Relaxed structures from a DFT study of these cases:
- Sn on Ga's site with added H near the interface of amorphous HfO2 on amorphous InGa3Zn2O8
- Sn on Ga's site near the interface of amorphous HfO2 on amorphous InGa3Zn2O8

They can include metastable forms and reference structures, such as a clean host or a free molecule. Learned potentials proposed many of the starting structures, and made any amorphous part.

A periodic cell (Ga29HHf40In10O160SnZn20, charge +2), relaxed in r2SCAN:
261
Lattice="11 0 0 0 11 0 0 0 25.96" pbc="T T T"
Ga 0.912 4.87 0.133
O 6.184 8.474 0.059
O 0.595 1.321 0.372
Ga 1.776 9.376 0.522
O 4.244 10.982 0.651
O 4.492 5.741 0.754
Zn 4.781 1.871 0.938
O 10.277 5.894 0.914
O 0.349 8.193 0.92
O 3.369 8.433 0.909
In 9.74 2.433 1.049
O 7.789 9.895 1.333
Zn 7.307 0.808 1.687
O 1.769 5.543 1.674
O 7.145 5.834 1.734
Zn 7.049 7.978 1.772
In 9.861 9.862 1.75
O 1.117 10.402 1.949
Zn 5.644 4.54 2.014
Ga 4.489 9.758 2.049
Ga 1.427 1.304 2.101
O 3.17 2.039 2.148
O 6.205 2.622 2.115
Ga 8.947 5.62 2.24
Ga 0.47 6.805 2.302
O 0.602 3.024 2.364
In 3.447 6.752 2.449
O 9.331 0.899 2.464
O 8.909 3.768 2.51
O 8.911 7.62 2.518
Zn 2.626 3.843 2.675
O 5.206 8.071 2.84
O 5.79 0.061 2.91
O 1.685 7.84 3.201
O 4.22 4.883 3.368
Zn 7.542 2.895 3.531
O 3.397 10.155 3.496
O 10.481 5.726 3.552
Zn 4.057 1.026 3.665
Ga 1.555 9.687 3.726
Ga 0.168 4.018 3.857
O 10.325 9.7 3.895
O 1.195 0.779 4.077
Ga 6.708 10.691 4.43
In 10.099 0.825 4.487
O 1.87 4.306 4.548
In 9 8.201 4.524
Ga 5.373 7.891 4.693
O 7.032 8.921 4.699
H 9.465 5.767 4.75
O 3.508 6.874 4.884
O 8.036 0.927 4.954
O 10.196 2.982 5.024
O 6.628 3.522 5.059
O 3.683 2.037 5.207
Ga 3.472 5.001 5.152
O 8.636 6.111 5.197
O 6.012 6.474 5.647
O 1.672 9.336 5.58
Ga 7.139 5.077 5.719
O 5.814 0.271 5.93
In 1.939 1.288 6.021
Ga 2.743 7.989 6.12
Zn 5.073 2.841 6.19
O 4.563 8.665 6.343
O 9.834 8.134 6.44
O 10.86 0.42 6.583
Zn 0.159 9.452 6.748
Ga 7.431 1.054 6.76
Ga 10.465 3.358 6.801
O 4.174 4.54 6.817
Ga 4.735 10.362 7.089
O 10.552 5.16 7.2
O 1.137 2.771 7.28
O 3.043 0.032 7.397
Zn 5.614 7.197 7.385
O 7.783 5.104 7.469
Sn 9.099 6.637 7.49
O 6.334 2.294 7.576
O 9.128 2.341 7.624
O 2.027 7.388 7.697
O 8.341 10.755 7.768
O 7.409 7.717 8.067
Ga 9.924 0.651 8.237
Zn 0.954 5.815 8.297
O 5.809 10.415 8.556
O 0.436 9.833 8.697
In 7.678 3.497 8.8
Ga 4.206 4.613 8.795
Ga 7.445 9.433 8.841
O 4.558 6.623 8.871
Ga 2.244 10.349 8.928
Zn 1.758 2.643 9.032
O 3.765 2.816 9.118
Zn 5.438 1.476 9.167
O 10.234 6.854 9.207
Ga 2.849 7.364 9.443
O 2.385 5.427 9.59
O 3.488 9.146 9.556
O 5.964 4.554 9.664
O 1.941 0.784 9.978
Ga 10.746 8.71 10.05
O 9.901 0.977 10.069
O 7.136 1.961 10.14
O 8.946 9.287 10.099
In 6.251 6.571 10.251
O 6.415 8.782 10.428
O 8.86 4.106 10.508
O 1.352 7.814 10.597
Ga 9.549 5.825 10.701
Ga 4.865 9.833 10.712
O 4.801 0.647 10.759
O 1.102 3.137 10.751
Ga 8.309 0.872 11.054
O 8.126 6.833 11.086
Zn 0.502 0.441 11.17
In 3.316 1.97 11.223
Ga 1.833 4.77 11.444
Zn 7.189 3.404 11.617
O 3.538 3.994 11.677
O 10.973 5.319 11.698
Ga 7.944 8.758 11.666
O 5.014 6.671 11.904
O 0.088 9.583 11.851
In 10.259 3.116 12.053
O 7.689 10.607 12.22
O 4.552 9.349 12.425
O 8.322 2.049 12.535
Ga 1.143 8.005 12.503
Ga 4.694 5.038 12.564
O 10.951 1.262 12.831
O 2.108 6.288 12.824
O 2.779 0.897 12.916
O 6.225 4.14 13.001
Zn 5.705 8.023 13.235
O 1.267 3.689 13.324
O 7.61 8.144 13.344
O 10.587 7.39 13.404
Zn 10.361 10.373 13.478
Zn 3.452 10.195 13.644
O 9.69 4.181 13.824
Hf 0.239 5.5 13.886
Hf 7.4 0.779 14.114
Hf 1.545 1.901 14.118
O 2.107 8.6 14.053
O 4.279 5.212 14.405
Zn 8.921 7.414 14.556
O 5.713 2.012 14.721
Hf 3.174 6.909 14.727
O 8.918 10.65 14.746
O 4.918 7.915 14.993
O 0.543 10.812 15.043
Hf 5.742 4.004 15.07
O 6.108 10.591 15.267
O 8.442 2.115 15.353
O 1.652 5.653 15.375
O 3.01 2.409 15.498
O 3.29 10.552 15.534
O 7.337 5.045 15.614
O 10.065 5.936 15.622
O 0.363 2.219 15.754
Hf 9.138 4.06 15.835
Hf 9.933 0.844 16.108
Hf 4.587 0.963 16.122
O 7.945 7.867 16.165
Hf 1.552 9.459 16.161
Hf 6.164 8.853 16.436
O 2.688 7.669 16.606
O 10.982 8.104 16.698
O 5.396 3.972 17.051
O 10.958 4.125 17.08
Hf 0.681 6.207 17.088
Hf 1.82 2.994 17.152
O 10.134 10.382 17.499
O 5.951 1.218 17.603
O 5.478 7.193 17.575
Hf 9.134 8.495 17.74
O 8.441 4.276 17.751
Hf 6.854 5.633 17.812
O 9.519 1.841 17.881
O 3.494 1.872 17.888
O 4.931 9.733 17.909
O 7.494 9.706 17.89
O 2.135 10.09 17.901
O 2.188 4.827 18.019
Hf 3.685 8.087 18.431
O 1.043 1.788 18.567
O 8.242 6.854 18.698
Hf 5.274 2.846 18.795
Hf 10.056 3.658 18.919
O 10.754 5.773 18.922
O 1.657 7.516 18.987
Hf 10.07 0.426 19.248
Hf 6.408 10.947 19.197
Hf 2.676 0.501 19.312
O 6.103 4.765 19.447
O 10.137 8.443 19.544
O 3.844 6.465 19.676
O 6.917 2.104 19.791
Hf 1.79 5.625 19.919
O 4.632 0.941 19.989
O 3.262 9.428 20.085
O 8.354 10.814 20.108
O 0.772 10.799 20.189
O 0.742 3.907 20.333
O 8.885 4.546 20.324
O 4.181 3.452 20.423
O 9.862 2.088 20.459
Hf 9.464 6.527 20.456
Hf 0.97 8.781 20.495
O 6.129 9.744 20.903
O 2.373 1.593 21.132
Hf 4.753 5.332 21.166
Hf 7.594 3.274 21.268
O 0.407 6.801 21.28
O 8.044 7.697 21.335
Hf 0.572 2.286 21.507
O 2.669 5.601 21.748
Hf 4.372 9.048 21.847
Hf 8.073 9.65 21.789
O 10.24 9.474 21.921
Hf 4.22 2.007 21.972
O 6.644 4.919 22.007
O 5.289 7.185 22.026
O 2.285 8.451 22.134
O 6.23 2.144 22.508
O 4.25 10.963 22.517
O 9.136 5.777 22.571
O 8.7 2.807 22.921
O 4.244 3.968 22.887
Hf 7.221 6.704 22.961
O 0.505 3.468 23.125
Hf 1.64 6.781 23.051
O 0.421 0.951 23.22
O 7.123 8.749 23.477
O 8.632 10.789 23.467
Hf 10.64 10.178 23.702
Hf 9.696 4.332 23.825
O 3.177 1.72 24.017
O 0.361 8.242 23.968
O 4.232 8.915 24.012
Hf 7.113 2.21 24.389
O 3.077 6.341 24.424
O 0.311 5.815 24.507
O 5.771 5.978 24.485
Hf 3.923 10.861 24.538
O 6.067 0.33 24.718
Hf 1.283 2.16 24.657
Hf 4.141 4.475 24.754
O 8.381 6.766 24.834
O 1.905 10.331 24.943
O 8.063 3.961 25.049
Hf 7.484 9.946 25.123
Hf 10.18 7.396 25.336
Hf 4.59 7.462 25.35
O 5.446 3.027 25.395
O 9.595 9.461 25.449
O 10.697 3.526 25.528
O 2.348 3.805 25.487
Zn 7.18 5.487 25.787
O 8.206 1.287 25.893

A periodic cell (Ga29HHf40In10O160SnZn20, charge +2), relaxed in HSE06:
261
Lattice="11 0 0 0 11 0 0 0 25.96" pbc="T T T"
O 6.182 8.493 0.049
Ga 0.854 4.929 0.062
O 0.577 1.347 0.36
Ga 1.762 9.406 0.539
O 4.246 0.016 0.646
O 4.488 5.814 0.72
O 10.217 5.921 0.828
O 0.354 8.201 0.924
O 3.376 8.485 0.929
Zn 4.737 1.906 0.96
In 9.743 2.465 1.073
O 7.764 9.983 1.276
O 1.759 5.616 1.564
Zn 7.303 0.883 1.682
O 7.146 5.832 1.722
Zn 6.994 8.059 1.796
In 9.792 9.873 1.792
Zn 5.617 4.558 1.905
O 1.045 10.426 1.943
Ga 1.38 1.308 2.106
O 3.106 2.054 2.133
O 6.215 2.652 2.142
Ga 4.456 9.808 2.077
Ga 8.953 5.745 2.232
O 0.508 3.023 2.333
Ga 0.536 6.857 2.279
In 3.488 6.78 2.443
O 9.292 0.934 2.504
Zn 2.422 3.875 2.478
O 8.832 7.73 2.475
O 8.99 3.869 2.622
O 5.787 0.064 2.878
O 5.207 8.103 2.908
O 4.11 4.784 3.17
O 1.748 7.883 3.212
Zn 7.456 3.167 3.547
O 10.464 5.9 3.452
O 3.328 10.27 3.461
Zn 4.07 1.098 3.676
Ga 1.499 9.748 3.715
Ga 10.891 4.089 3.758
O 10.307 9.696 3.901
O 1.131 0.799 4.106
O 1.656 4.338 4.383
Ga 6.727 10.635 4.366
In 10.029 0.834 4.528
In 9.1 8.058 4.542
O 7.096 8.883 4.712
O 3.581 6.726 4.778
Ga 5.466 7.876 4.784
Ga 3.331 4.8 4.869
O 10.172 2.967 5.046
O 8.017 0.752 5.12
O 6.562 3.788 5.091
O 3.65 2.237 5.151
O 8.701 6.183 5.409
O 1.617 9.321 5.554
O 5.608 0.287 5.708
Ga 2.682 7.93 5.845
Ga 7.243 5.23 5.893
In 1.96 1.372 5.983
O 6.027 6.603 6.022
O 4.411 8.688 6.134
Zn 5.088 2.948 6.193
O 9.919 8.21 6.467
O 3.794 4.564 6.642
O 10.955 0.555 6.682
Ga 7.139 0.731 6.837
Ga 10.557 3.427 6.767
Zn 0.143 9.585 6.753
Ga 4.636 10.299 6.916
O 10.911 5.186 7.104
Zn 4.517 6.316 7.166
O 1.32 2.951 7.275
H 6.958 7.556 7.283
O 3.036 0.077 7.372
Sn 9.435 6.531 7.365
O 6.367 2.281 7.52
O 2.459 7.017 7.47
Zn 1.836 5.056 7.576
O 7.974 5.098 7.628
O 9.384 2.535 7.833
O 8.443 10.79 7.81
O 7.558 7.712 8.041
O 6.001 10.492 8.146
Ga 9.914 0.809 8.258
O 0.571 9.647 8.674
In 7.748 3.43 8.819
Ga 7.531 9.441 8.805
Ga 2.304 10.272 8.889
Zn 5.458 1.424 9.124
Zn 1.778 2.528 9.054
O 4.571 6.377 9.095
O 3.836 2.754 9.212
O 10.188 6.857 9.221
Ga 2.758 7.205 9.396
O 3.531 9 9.43
O 2.374 5.287 9.616
Ga 4.237 4.497 9.699
O 1.928 0.688 9.947
O 6.142 4.465 9.976
Ga 10.755 8.591 9.978
O 9.915 0.954 10.114
O 7.142 1.867 10.088
O 8.978 9.282 10.095
In 6.382 6.6 10.161
O 6.438 8.824 10.319
O 4.703 0.461 10.574
O 8.918 4.046 10.561
O 1.384 7.753 10.587
Ga 9.598 5.78 10.65
Ga 4.801 9.668 10.717
O 1.265 3.012 10.83
Ga 8.301 0.847 11.062
O 8.187 6.822 11.09
Zn 0.487 0.338 11.15
In 3.31 1.851 11.204
O 3.71 4.062 11.546
Ga 1.836 4.715 11.486
Zn 7.214 3.458 11.61
Ga 7.986 8.755 11.641
O 10.986 5.216 11.705
O 0.103 9.509 11.848
O 5.204 6.64 11.894
In 10.27 3.054 12.053
O 7.675 10.589 12.219
O 4.524 9.246 12.426
O 8.319 2.03 12.524
Ga 1.159 7.955 12.487
Ga 4.82 5.065 12.623
O 0.047 1.245 12.826
O 2.14 6.253 12.809
O 2.918 0.906 12.959
O 6.239 4.037 13.094
O 1.416 3.693 13.319
Zn 5.772 7.992 13.252
O 7.669 8.155 13.321
O 10.621 7.319 13.39
Zn 10.422 10.347 13.48
Zn 3.475 10.136 13.667
O 9.792 4.074 13.861
Hf 0.272 5.451 13.885
O 2.112 8.56 14.047
Hf 7.429 0.766 14.124
Hf 1.629 1.904 14.119
O 4.282 5.193 14.405
Zn 8.96 7.413 14.546
Hf 3.184 6.9 14.734
O 8.957 10.653 14.726
O 5.748 1.965 14.793
O 4.943 7.88 14.99
Hf 5.7 3.946 15.131
O 0.562 10.763 15.05
O 6.13 10.552 15.26
O 8.488 2.09 15.357
O 1.666 5.647 15.375
O 3.087 2.408 15.514
O 3.281 10.527 15.535
O 7.309 4.991 15.643
O 10.068 5.9 15.602
O 0.465 2.165 15.759
Hf 9.123 4.046 15.842
Hf 9.982 0.828 16.097
Hf 4.616 0.889 16.163
O 7.978 7.868 16.155
Hf 1.561 9.425 16.184
Hf 6.185 8.824 16.443
O 2.716 7.664 16.606
O 10.99 8.066 16.708
O 5.387 3.994 17.117
O 10.959 4.088 17.065
Hf 0.665 6.159 17.081
Hf 1.854 2.968 17.161
O 10.139 10.363 17.488
O 5.982 1.22 17.62
O 5.506 7.19 17.6
Hf 9.14 8.48 17.747
O 8.456 4.264 17.765
Hf 6.854 5.595 17.847
O 3.514 1.842 17.893
O 9.563 1.829 17.865
O 7.493 9.674 17.901
O 4.927 9.751 17.854
O 2.15 10.063 17.914
O 2.174 4.818 18.008
Hf 3.695 8.083 18.437
O 1.076 1.762 18.566
O 8.251 6.837 18.703
Hf 5.279 2.82 18.828
Hf 10.077 3.646 18.925
O 10.764 5.759 18.924
O 1.679 7.515 19
Hf 10.101 0.421 19.235
Hf 6.433 10.947 19.202
Hf 2.695 0.484 19.322
O 6.159 4.711 19.502
O 10.142 8.431 19.547
O 3.85 6.424 19.646
O 6.924 2.087 19.817
Hf 1.795 5.626 19.913
O 4.646 0.945 19.99
O 3.311 9.424 20.077
O 8.38 10.812 20.088
O 0.793 10.785 20.18
O 0.764 3.898 20.321
O 8.915 4.531 20.342
O 9.912 2.07 20.437
O 4.186 3.458 20.439
Hf 9.462 6.526 20.461
Hf 0.966 8.777 20.494
O 6.146 9.769 20.897
O 2.387 1.583 21.128
Hf 4.731 5.347 21.185
Hf 7.54 3.333 21.26
O 0.407 6.804 21.277
O 8.057 7.724 21.331
Hf 0.592 2.284 21.505
O 2.667 5.631 21.744
Hf 8.093 9.672 21.783
Hf 4.392 9.088 21.855
O 10.255 9.49 21.926
Hf 4.212 2.027 21.996
O 6.614 4.967 22.027
O 5.271 7.217 21.997
O 2.286 8.478 22.116
O 6.207 2.203 22.527
O 4.272 10.999 22.535
O 9.106 5.804 22.562
O 8.666 2.836 22.895
O 4.219 3.995 22.898
Hf 7.199 6.754 22.948
Hf 1.635 6.821 23.043
O 0.495 3.474 23.111
O 0.433 0.967 23.221
O 7.061 8.809 23.429
O 8.65 10.783 23.473
Hf 10.654 10.199 23.71
Hf 9.681 4.343 23.784
O 3.165 1.743 24.024
O 0.381 8.278 23.983
O 4.213 8.956 24.008
Hf 7.087 2.292 24.407
O 0.273 5.849 24.447
O 3.058 6.381 24.423
O 5.747 6.036 24.467
Hf 3.919 10.895 24.554
O 6.091 0.384 24.738
Hf 1.265 2.193 24.661
Hf 4.113 4.534 24.753
O 8.346 6.904 24.795
O 8.026 4.065 24.981
O 1.912 10.355 24.964
Hf 7.478 9.962 25.096
Hf 10.162 7.438 25.328
Hf 4.579 7.512 25.346
O 5.415 3.097 25.444
O 10.663 3.547 25.505
O 2.317 3.848 25.477
O 9.605 9.495 25.461
Zn 7.198 5.604 25.761
O 8.212 1.439 25.91

A periodic cell (Ga29HHf40In10O160SnZn20, charge +2), relaxed in HSE06:
261
Lattice="11 0 0 0 11 0 0 0 25.96" pbc="T T T"
O 6.205 8.472 0.018
Ga 0.813 4.92 0.114
O 0.561 1.338 0.363
Ga 1.779 9.393 0.55
O 4.245 0.014 0.651
O 4.48 5.814 0.718
O 10.22 5.899 0.927
O 0.455 8.142 0.902
Zn 4.721 1.911 0.96
O 3.407 8.491 0.951
In 9.718 2.489 1.088
O 7.696 10.034 1.268
O 1.779 5.591 1.598
Zn 7.268 0.913 1.655
O 7.146 5.871 1.684
Zn 7.003 8.035 1.761
In 9.751 9.89 1.787
Zn 5.646 4.582 1.903
O 1.01 10.402 1.952
Ga 1.357 1.294 2.1
O 3.087 2.039 2.13
O 6.218 2.658 2.12
Ga 4.451 9.809 2.095
O 0.504 3.02 2.33
Ga 0.529 6.83 2.286
O 8.924 7.849 2.32
O 9.28 0.933 2.506
Zn 2.433 3.865 2.47
Ga 8.858 5.76 2.484
In 3.498 6.772 2.456
O 8.98 3.844 2.657
O 5.74 0.1 2.895
O 5.226 8.107 2.926
O 4.128 4.764 3.165
O 1.758 7.859 3.246
O 10.521 5.909 3.539
O 3.302 10.268 3.471
Zn 7.445 3.117 3.565
Zn 4.036 1.106 3.675
Ga 1.48 9.727 3.719
Ga 10.915 4.084 3.757
O 10.271 9.71 3.957
O 1.114 0.795 4.105
O 8.106 6.172 4.328
O 1.676 4.29 4.41
In 9.023 8.061 4.431
Ga 6.702 10.694 4.364
In 10.011 0.843 4.524
O 7.094 8.961 4.747
O 3.635 6.681 4.806
Ga 5.514 7.887 4.797
Ga 3.362 4.739 4.867
O 7.992 0.815 5.118
O 3.632 2.261 5.149
O 10.18 2.977 5.058
O 6.498 3.753 5.08
Ga 7.226 5.295 5.625
O 1.566 9.274 5.561
O 5.59 0.323 5.729
Ga 2.677 7.905 5.802
In 1.935 1.377 5.963
O 6.1 6.677 6.121
O 4.393 8.703 6.099
Zn 5.089 2.918 6.202
O 9.837 8.004 6.36
O 10.928 0.503 6.674
O 3.802 4.561 6.666
Zn 0.03 9.504 6.681
Ga 7.135 0.722 6.841
Ga 10.544 3.452 6.77
Ga 4.622 10.296 6.908
O 10.935 5.213 7.115
Zn 4.519 6.328 7.148
O 3.014 0.079 7.336
O 1.3 2.943 7.271
O 8.169 5.083 7.265
H 7.015 7.442 7.347
O 6.385 2.283 7.528
Zn 1.882 5.037 7.543
O 2.454 7.015 7.454
Sn 9.507 6.534 7.575
O 9.386 2.539 7.838
O 8.446 10.754 7.791
O 7.601 7.64 8.123
O 6.002 10.476 8.139
Ga 9.907 0.799 8.241
O 0.531 9.575 8.613
In 7.747 3.497 8.728
Ga 7.519 9.431 8.815
Ga 2.254 10.249 8.818
Zn 1.787 2.511 9.037
Zn 5.479 1.448 9.134
O 4.547 6.406 9.096
O 3.843 2.753 9.195
O 10.241 6.866 9.359
Ga 2.752 7.211 9.377
O 3.52 9.022 9.388
O 2.365 5.282 9.607
Ga 4.23 4.508 9.656
O 6.168 4.514 9.832
O 1.922 0.658 9.904
O 9.92 0.93 10.095
O 7.168 1.926 10.069
Ga 10.778 8.65 10.051
O 8.969 9.28 10.106
In 6.351 6.631 10.179
O 6.42 8.837 10.319
O 8.899 4.088 10.505
O 4.731 0.482 10.583
O 1.424 7.783 10.603
Ga 4.768 9.683 10.695
O 1.295 2.984 10.826
Ga 9.575 5.795 10.772
Ga 8.302 0.869 11.043
Zn 0.507 0.366 11.147
O 8.155 6.839 11.124
In 3.306 1.844 11.19
O 3.737 4.064 11.513
Ga 1.854 4.696 11.481
Zn 7.222 3.454 11.562
O 10.995 5.165 11.72
Ga 7.969 8.783 11.655
O 0.115 9.518 11.847
O 5.201 6.638 11.911
In 10.273 3.049 12.066
O 7.654 10.619 12.203
O 4.506 9.236 12.403
O 8.347 2.047 12.504
Ga 1.185 7.938 12.495
Ga 4.816 5.057 12.627
O 0.047 1.239 12.819
O 2.152 6.229 12.811
O 2.902 0.885 12.936
O 6.248 4.027 13.05
O 1.432 3.673 13.317
O 10.62 7.288 13.345
Zn 5.77 8.007 13.254
O 7.669 8.188 13.338
Zn 10.433 10.361 13.481
Zn 3.482 10.129 13.665
O 9.802 4.077 13.861
Hf 0.297 5.435 13.898
Hf 7.427 0.765 14.122
Hf 1.634 1.881 14.128
O 2.114 8.543 14.053
O 4.306 5.186 14.411
Zn 8.965 7.402 14.548
O 8.967 10.661 14.715
O 5.747 1.964 14.78
Hf 3.199 6.893 14.751
O 4.947 7.886 14.989
O 0.584 10.783 15.045
Hf 5.742 3.947 15.119
O 8.482 2.094 15.35
O 6.142 10.555 15.259
O 1.686 5.634 15.388
O 3.077 2.387 15.513
O 3.296 10.519 15.53
O 7.34 4.999 15.62
O 10.088 5.903 15.598
O 0.443 2.189 15.744
Hf 9.145 4.043 15.849
Hf 9.983 0.835 16.097
Hf 4.618 0.895 16.164
O 7.985 7.871 16.155
Hf 1.565 9.429 16.192
Hf 6.191 8.826 16.457
O 2.719 7.663 16.612
O -0.001 8.069 16.704
O 5.407 3.98 17.095
O 10.968 4.097 17.074
Hf 0.682 6.166 17.097
Hf 1.853 2.975 17.162
O 10.152 10.365 17.478
O 5.98 1.214 17.62
O 5.508 7.185 17.595
O 8.46 4.265 17.757
Hf 6.859 5.595 17.849
Hf 9.147 8.48 17.751
O 9.559 1.83 17.86
O 3.517 1.851 17.893
O 4.935 9.742 17.868
O 7.501 9.677 17.905
O 2.163 10.069 17.911
O 2.181 4.818 18.019
O 1.075 1.76 18.549
Hf 3.694 8.081 18.453
O 8.252 6.838 18.7
Hf 5.28 2.822 18.829
Hf 10.08 3.644 18.932
O 10.764 5.76 18.927
O 1.675 7.515 19.004
Hf 10.099 0.417 19.234
Hf 6.433 10.949 19.216
Hf 2.695 0.49 19.326
O 6.152 4.714 19.489
O 10.141 8.437 19.55
O 3.845 6.425 19.655
O 6.923 2.086 19.815
Hf 1.789 5.626 19.93
O 4.644 0.945 19.988
O 3.301 9.422 20.088
O 8.383 10.811 20.095
O 0.793 10.786 20.174
O 0.759 3.893 20.326
O 8.905 4.527 20.327
O 9.916 2.065 20.431
O 4.19 3.459 20.445
Hf 9.459 6.521 20.466
Hf 0.962 8.78 20.514
O 6.147 9.774 20.908
O 2.381 1.591 21.125
Hf 4.72 5.349 21.202
Hf 7.535 3.333 21.264
O 0.402 6.802 21.282
O 8.059 7.724 21.33
Hf 0.583 2.276 21.52
O 2.656 5.637 21.757
Hf 8.104 9.667 21.794
Hf 4.389 9.09 21.868
O 10.273 9.488 21.939
Hf 4.202 2.034 22.008
O 6.606 4.967 22.021
O 5.266 7.219 22
O 2.272 8.478 22.138
O 4.26 0.004 22.538
O 6.199 2.205 22.521
O 9.1 5.787 22.537
O 8.665 2.833 22.887
O 4.208 3.999 22.907
Hf 7.199 6.752 22.951
O 0.487 3.475 23.115
Hf 1.612 6.821 23.07
O 0.433 0.958 23.231
O 7.065 8.806 23.425
O 8.667 10.762 23.492
Hf 10.664 10.182 23.741
Hf 9.674 4.35 23.787
O 3.153 1.747 24.031
O 0.352 8.257 24.014
O 4.215 8.961 24.014
Hf 7.075 2.3 24.406
O 3.054 6.388 24.424
O 0.251 5.839 24.479
O 5.746 6.031 24.466
Hf 3.912 10.899 24.56
O 6.085 0.387 24.731
Hf 1.25 2.2 24.673
Hf 4.096 4.536 24.769
O 8.368 6.883 24.77
O 8.012 4.066 24.961
O 1.911 10.345 24.973
Hf 7.471 9.969 25.101
Hf 4.585 7.507 25.348
O 5.399 3.094 25.442
Hf 10.159 7.415 25.403
O 10.644 3.537 25.507
O 2.295 3.855 25.491
O 9.607 9.489 25.514
Zn 7.228 5.612 25.758
O 8.212 1.457 25.897
